Relaxed point defects in Sb2Se3 (R-3m)

Each is one defect in a periodic cell, named by the atoms that it adds and removes. Nearby atoms may have rearranged, and its site needn't be the most stable one. Unless it was free, the lattice is the bulk crystal's, which may come from another functional.

One Se vacancy (Sb20Se29, charge +2), loosely relaxed in r2SCAN+rVV10:
49
Lattice="10.0743 -3.4898 0 -4.0297 2.3266 -9.664 0 13.9594 0" pbc="T T T"
Se -0.009 2.332 -9.591
Se 4.072 2.337 -9.569
Se 2.004 12.77 -9.628
Sb 2.036 1.152 -7.786
Sb -2.006 8.151 -7.82
Sb -0.004 11.618 -7.829
Sb 4.011 11.614 -7.82
Sb 6.024 1.204 -7.746
Sb -0.02 4.62 -7.719
Sb 4.055 4.603 -7.744
Sb 6.011 8.135 -7.741
Sb 1.998 8.173 -7.737
Sb -1.959 15.16 -7.709
Se 1.969 10.449 -6.251
Se -2.053 10.479 -6.258
Se 6.037 10.451 -6.261
Se 4.018 -0.036 -6.226
Se -2.008 3.46 -6.159
Se 2.035 3.474 -6.215
Se 6.035 3.494 -6.222
Se -0.005 7.013 -6.228
Se 4.028 7.047 -6.22
Se -0.044 13.966 -6.234
Se 2.006 5.764 -3.482
Se 6.051 5.842 -3.452
Se 0.003 9.259 -3.512
Se 0.063 2.262 -3.375
Se 8.054 2.344 -3.393
Se 4.099 2.353 -3.402
Se 4.018 9.336 -3.408
Se 8.081 9.317 -3.439
Se 2.024 12.751 -3.43
Sb -0.022 11.577 -2.009
Sb 8.172 -2.38 -1.853
Sb 2.085 1.176 -1.868
Sb 4.002 4.701 -1.93
Sb 8.066 4.698 -1.941
Sb 1.994 8.095 -1.945
Sb 6.047 8.154 -1.862
Sb 3.962 11.575 -1.857
Sb 6.051 1.29 -1.813
Sb 0.015 4.661 -1.833
Se 9.947 -3.428 -0.157
Se 2.137 10.545 -0.171
Se 6.053 3.345 -0.128
Se 2.025 3.474 0
Se 0.028 6.984 -0.038
Se 4.017 6.981 -0.012
Se 8.058 6.989 -0.033

One Se vacancy (Sb20Se29, charge -2), relaxed in r2SCAN+rVV10:
49
Lattice="10.0743 -3.4898 0 -4.0297 2.3266 -9.664 0 13.9594 0" pbc="T T T"
Se 4.088 2.299 -9.661
Se -0.013 2.304 -9.598
Se -1.997 5.792 -9.634
Se 1.987 5.797 -9.626
Sb 0.096 4.724 -7.87
Sb 2.065 8.186 -7.858
Sb -0.072 11.736 -7.873
Sb 6.101 0.632 -7.816
Sb 1.927 1.169 -7.826
Sb 4.127 4.559 -7.753
Sb -2.041 8.045 -7.775
Sb 6.046 8.105 -7.813
Sb -2.311 15.386 -7.791
Sb 4.087 11.662 -7.627
Se -0.005 6.964 -6.258
Se 4.032 7.003 -6.273
Se -2.029 10.537 -6.29
Se 2.024 10.471 -6.303
Se 0.029 13.944 -6.306
Se 2.044 3.469 -6.248
Se 6.076 3.586 -6.223
Se 5.998 10.493 -6.179
Se 4.071 -0.06 -6.146
Se -2.034 3.478 -6.135
Se 0.028 2.301 -3.502
Se -0.011 9.208 -3.452
Se 8.102 9.349 -3.506
Se 1.997 12.817 -3.523
Se 4.062 2.307 -3.361
Se 8.078 2.265 -3.369
Se 2.026 5.776 -3.413
Se 6.073 5.84 -3.423
Se 4.024 9.321 -3.405
Se 6.072 -1.173 -3.335
Sb 1.835 1.04 -2.004
Sb 8.241 -2.465 -1.914
Sb 3.986 4.59 -1.865
Sb 8.101 4.747 -1.922
Sb 1.932 8.204 -1.929
Sb 6.073 1.11 -1.804
Sb -0.019 4.679 -1.832
Sb 5.96 8.063 -1.796
Sb 4.09 11.593 -1.789
Sb -0.015 12.214 -1.844
Se 4.07 6.992 -0.051
Se 6.046 10.494 -0.067
Se 0.009 6.975 -0.008
Se 8.06 6.987 -0.036
Se 1.982 10.489 -0.01

One Sb vacancy (Sb19Se30, charge -3), relaxed in r2SCAN+rVV10:
49
Lattice="10.0743 -3.4898 0 -4.0297 2.3266 -9.664 0 13.9594 0" pbc="T T T"
Sb 3.921 4.587 -7.76
Sb -2.056 8.123 -7.828
Sb 6.023 8.133 -7.825
Sb 1.988 8.177 -7.817
Sb 5.993 1.088 -7.703
Sb 0.071 4.582 -7.744
Sb 0.019 11.749 -7.74
Sb 4.05 11.733 -7.744
Sb -1.892 15.061 -7.745
Se 4.067 -0.015 -6.291
Se 1.989 3.523 -6.305
Se -0.036 7.034 -6.271
Se 3.988 7.002 -6.29
Se 6.047 10.427 -6.278
Se -2.082 10.45 -6.286
Se -0.001 13.94 -6.295
Se -1.967 3.472 -6.205
Se 5.989 3.47 -6.236
Se 2.002 10.527 -6.23
Se 6.076 -1.17 -3.43
Se 0.001 2.312 -3.406
Se 4.044 2.285 -3.423
Se 8.046 2.303 -3.428
Se 6.056 5.785 -3.448
Se 2.068 5.866 -3.441
Se 0.006 9.316 -3.447
Se 8.085 9.31 -3.41
Se 4.07 9.362 -3.414
Se 2.043 12.798 -3.416
Sb 8.101 -2.304 -1.858
Sb 6.055 1.15 -1.863
Sb 4.012 4.678 -1.901
Sb 8.01 4.669 -1.932
Sb 1.987 8.106 -1.89
Sb 0 11.648 -1.874
Sb 4.052 11.643 -1.874
Sb 2.104 1.146 -1.778
Sb -0.056 4.587 -1.8
Sb 6.054 8.246 -1.794
Se 2.01 3.504 -0.053
Se 0.007 6.985 -0.054
Se 4.055 0.007 -0.009
Se 8.065 -0.003 -0.046
Se 6.046 3.507 -0.004
Se 4.01 6.964 -0.028
Se 8.045 6.977 -0.038
Se 2.023 10.491 0.001
Se 6.053 10.461 -0.041
Se 0.005 13.957 -0.014

One interstitial Se atom (Sb20Se31, charge -2), loosely relaxed in r2SCAN+rVV10:
51
Lattice="10.0743 -3.4898 0 -4.0297 2.3266 -9.664 0 13.9594 0" pbc="T T T"
Se 3.962 2.382 -9.567
Se 5.304 7.505 -8.119
Sb 1.981 1.219 -7.918
Sb 5.998 1.221 -7.876
Sb -0.011 4.634 -7.889
Sb -0.004 11.602 -7.855
Sb 4.019 11.703 -7.887
Sb -2.043 15.075 -7.874
Sb 2.293 8.084 -7.761
Sb -1.945 8.181 -7.832
Sb 4.08 4.901 -7.578
Se -2.015 3.473 -6.376
Se -0.035 7.006 -6.374
Se 3.973 0.046 -6.347
Se 1.949 3.438 -6.317
Se 6.05 3.535 -6.255
Se 2.041 10.538 -6.339
Se -0.091 13.905 -6.332
Se 5.998 10.862 -6.192
Se -1.696 10.342 -6.146
Sb 5.816 8.061 -5.714
Se 3.339 6.785 -5.596
Se -0.015 2.033 -3.702
Se 3.909 9.487 -3.552
Se 4.066 2.32 -3.461
Se 8.044 2.319 -3.514
Se 6.029 5.744 -3.475
Se 0.061 9.244 -3.454
Se 2.051 12.796 -3.537
Se 6.073 -1.066 -3.448
Se 1.887 5.506 -3.408
Se 8.027 9.334 -3.431
Sb 1.95 1.122 -2.092
Sb 8.065 -2.289 -1.972
Sb -0.091 4.503 -1.982
Sb 8.092 4.573 -1.99
Sb 6.015 1.148 -1.876
Sb 1.991 8.086 -1.911
Sb 6.051 8.176 -1.869
Sb 0.001 11.603 -1.896
Sb 3.948 11.608 -1.927
Sb 3.993 4.606 -1.826
Se 0.067 6.666 -0.475
Se 7.949 7.174 -0.315
Se 0.004 0.034 -0.089
Se 3.994 0.031 -0.064
Se 1.947 10.388 -0.142
Se 6.016 10.483 -0.105
Se 1.989 3.47 -0.04
Se 6.071 3.524 -0.015
Se 4.07 6.926 -0.003

One interstitial Sb atom (Sb21Se30, charge +5), loosely relaxed in r2SCAN+rVV10:
51
Lattice="10.0743 -3.4898 0 -4.0297 2.3266 -9.664 0 13.9594 0" pbc="T T T"
Se 4.096 9.262 -9.651
Se 4.015 2.359 -9.611
Se -4.017 9.274 -9.647
Se 2.099 12.731 -9.533
Sb 5.993 7.906 -8.034
Sb -1.94 15.357 -7.999
Sb 2.088 1.242 -7.883
Sb -1.993 7.928 -7.872
Sb 6.062 1.171 -7.831
Sb 0.079 4.667 -7.823
Sb 2.051 8.1 -7.766
Sb 0.007 11.415 -7.846
Sb 3.92 11.702 -7.835
Sb 4.047 4.625 -7.68
Se -1.966 10.178 -6.357
Se 3.919 0.078 -6.33
Se 6.041 3.441 -6.257
Se -1.9 3.564 -6.345
Se 0.037 6.926 -6.263
Se 4.092 6.984 -6.256
Se 1.995 10.424 -6.282
Se 2.035 3.46 -6.246
Se -0.276 13.946 -6.244
Sb 7.361 9.469 -5.661
Se 5.844 11.585 -5.583
Se 6.085 -1.133 -3.496
Se 4.088 2.344 -3.512
Se 8.086 2.387 -3.493
Se 2.014 5.749 -3.533
Se 0.086 9.291 -3.469
Se 2.138 12.653 -3.478
Se -0.031 2.349 -3.425
Se 6.057 5.837 -3.438
Se 4.09 9.217 -3.434
Se 8.071 9.306 -3.223
Sb 2.038 1.133 -1.962
Sb 6.099 1.389 -2.008
Sb 0.058 4.647 -2.005
Sb 4.013 4.605 -1.954
Sb 2.026 8.08 -1.971
Sb 4.026 11.553 -1.96
Sb 8.065 4.704 -1.94
Sb 5.961 8.028 -1.805
Sb 0.207 11.469 -1.835
Sb 8.153 -2.214 -1.726
Se 6.098 3.44 -0.17
Se -0.02 0.045 -0.1
Se 2.022 3.39 -0.108
Se 2.065 10.445 -0.124
Se 3.951 -0.032 -0.002
Se 4.035 6.91 -0.007

One interstitial Sb atom (Sb21Se30, charge +3), relaxed in r2SCAN+rVV10:
51
Lattice="10.0743 -3.4898 0 -4.0297 2.3266 -9.664 0 13.9594 0" pbc="T T T"
Se -3.998 16.249 -9.652
Se -0.04 9.274 -9.591
Se 2.022 12.853 -9.568
Sb 6.101 8.092 -8.199
Sb -1.942 15.194 -7.856
Sb 6.029 1.098 -7.756
Sb 4.002 4.526 -7.845
Sb 0.004 4.676 -7.77
Sb -2.06 7.984 -7.818
Sb 1.922 8.173 -7.827
Sb 3.996 11.671 -7.769
Sb 0.066 11.714 -7.727
Sb 2.018 1.2 -7.636
Se 4.094 6.918 -6.397
Se -2.027 10.392 -6.371
Se 6.084 10.483 -6.395
Se 5.994 3.453 -6.265
Se 4.01 0.006 -6.171
Se -2.015 3.498 -6.239
Se 2.004 3.53 -6.175
Se -0.061 7.001 -6.242
Se 1.976 10.494 -6.226
Se 0 13.988 -6.176
Sb 6.048 8.139 -4.836
Se 0.011 2.284 -3.497
Se 8.079 2.322 -3.5
Se 2.013 5.787 -3.49
Se 6.099 -1.125 -3.411
Se 4.034 2.319 -3.434
Se 0.046 9.277 -3.442
Se 2.081 12.77 -3.433
Se 6.007 5.807 -3.275
Se 4.058 9.374 -3.294
Se 7.996 9.368 -3.273
Sb -0.007 4.612 -2.038
Sb 2.013 1.141 -1.906
Sb 6.062 1.228 -1.915
Sb 8.094 4.617 -1.902
Sb 1.951 8.06 -1.938
Sb 4.08 11.795 -1.855
Sb 8.088 -2.198 -1.827
Sb 3.957 4.581 -1.814
Sb 0.096 11.604 -1.848
Sb 5.981 8.197 -1.472
Se -0.006 6.924 -0.106
Se 2.058 10.502 -0.077
Se 4.057 0.049 -0.012
Se 8.06 0 -0.002
Se 1.989 3.437 -0.002
Se 6.017 3.526 -0.022
Se 8.064 6.978 -0.003

Se in place of one Sb atom (Sb19Se31, charge +1), loosely relaxed in r2SCAN+rVV10:
50
Lattice="10.0743 -3.4898 0 -4.0297 2.3266 -9.664 0 13.9594 0" pbc="T T T"
Se 2.02 5.811 -9.662
Se 0.012 9.328 -9.659
Se 4.03 9.317 -9.659
Se 0.044 2.299 -9.626
Se 3.988 2.304 -9.616
Se -2.005 5.817 -9.631
Se 6.036 5.812 -9.633
Se 2.017 12.846 -9.644
Se 2.009 1.138 -7.831
Sb 6.023 1.194 -7.814
Sb -0.017 4.625 -7.816
Sb 4.043 4.628 -7.801
Sb 2.027 8.117 -7.753
Sb 0.035 11.636 -7.83
Sb 3.999 11.606 -7.83
Sb -2.016 15.153 -7.817
Sb -1.991 8.156 -7.74
Sb 6.051 8.156 -7.748
Se 3.83 0.101 -6.349
Se 1.994 3.269 -6.347
Se -2.044 3.492 -6.26
Se 1.997 10.478 -6.251
Se 0.12 14.05 -6.318
Se 6.04 3.501 -6.24
Se 0.002 6.958 -6.227
Se 4.005 6.969 -6.218
Se -2 10.523 -6.223
Se 6.011 10.517 -6.242
Se 6.027 -1.148 -3.455
Se 8.095 9.323 -3.462
Se 0.038 2.333 -3.395
Se 8.092 2.326 -3.404
Se 4.06 2.356 -3.413
Se 2.007 5.774 -3.394
Se 6.062 5.838 -3.408
Se 0.023 9.292 -3.417
Se 4.031 9.281 -3.427
Se 2.032 12.802 -3.427
Sb 8.047 -2.333 -1.91
Sb 2.018 1.165 -1.873
Sb 6.034 1.18 -1.879
Sb 8.076 4.667 -1.851
Sb 6.054 8.147 -1.897
Sb 2.012 8.165 -1.855
Sb 0.007 11.632 -1.886
Sb 4.03 11.641 -1.897
Sb -0.003 4.673 -1.849
Sb 4.035 4.659 -1.847
Se 0.001 0.011 -0.017
Se 1.999 10.464 -0.006

Sb in place of one Se atom (Sb21Se29, charge -1), relaxed in r2SCAN+rVV10:
50
Lattice="10.0743 -3.4898 0 -4.0297 2.3266 -9.664 0 13.9594 0" pbc="T T T"
Se 6.042 5.812 -9.637
Se 2.016 5.858 -9.621
Se 0.016 9.302 -9.644
Se 4.033 9.3 -9.624
Se -2.04 12.776 -9.575
Se 2.032 12.785 -9.639
Se -3.989 16.262 -9.602
Sb 1.982 1.162 -7.81
Sb 6.024 1.166 -7.826
Sb 0.01 4.625 -7.835
Sb 4.028 4.635 -7.819
Sb 2.036 8.086 -7.779
Sb 4.004 11.623 -7.766
Sb 0.035 11.653 -7.769
Sb -2.032 15.136 -7.829
Sb -2.001 8.138 -7.745
Sb 6.077 8.154 -7.738
Se 3.976 0.054 -6.255
Se -2.027 3.526 -6.263
Se 1.977 3.485 -6.264
Se 6.022 3.486 -6.247
Se 4.01 6.927 -6.241
Se -0.02 6.953 -6.237
Se -2.015 10.454 -6.21
Se 2.017 10.493 -6.22
Se 6.03 10.5 -6.168
Se 0.017 13.966 -6.234
Sb 6.054 -1.197 -3.835
Se 0.04 2.349 -3.439
Se 3.999 2.352 -3.439
Se 8.081 2.356 -3.413
Se 6.065 5.82 -3.381
Se 2.049 5.853 -3.371
Se 0.026 9.306 -3.372
Se 4.049 9.263 -3.409
Se 8.11 9.251 -3.425
Se 2.013 12.78 -3.428
Sb 8.034 -2.312 -2.038
Sb 6.035 1.124 -2.029
Sb 4.056 11.653 -1.998
Sb 2 1.174 -1.863
Sb -0.013 4.667 -1.839
Sb 4.037 4.665 -1.846
Sb 8.061 4.664 -1.827
Sb 2.033 8.159 -1.817
Sb 6.057 8.152 -1.815
Sb 0.017 11.635 -1.826
Se 4.011 0.005 -0.011
Se 8.049 0.002 -0.037
Se 2.006 3.497 -0.003
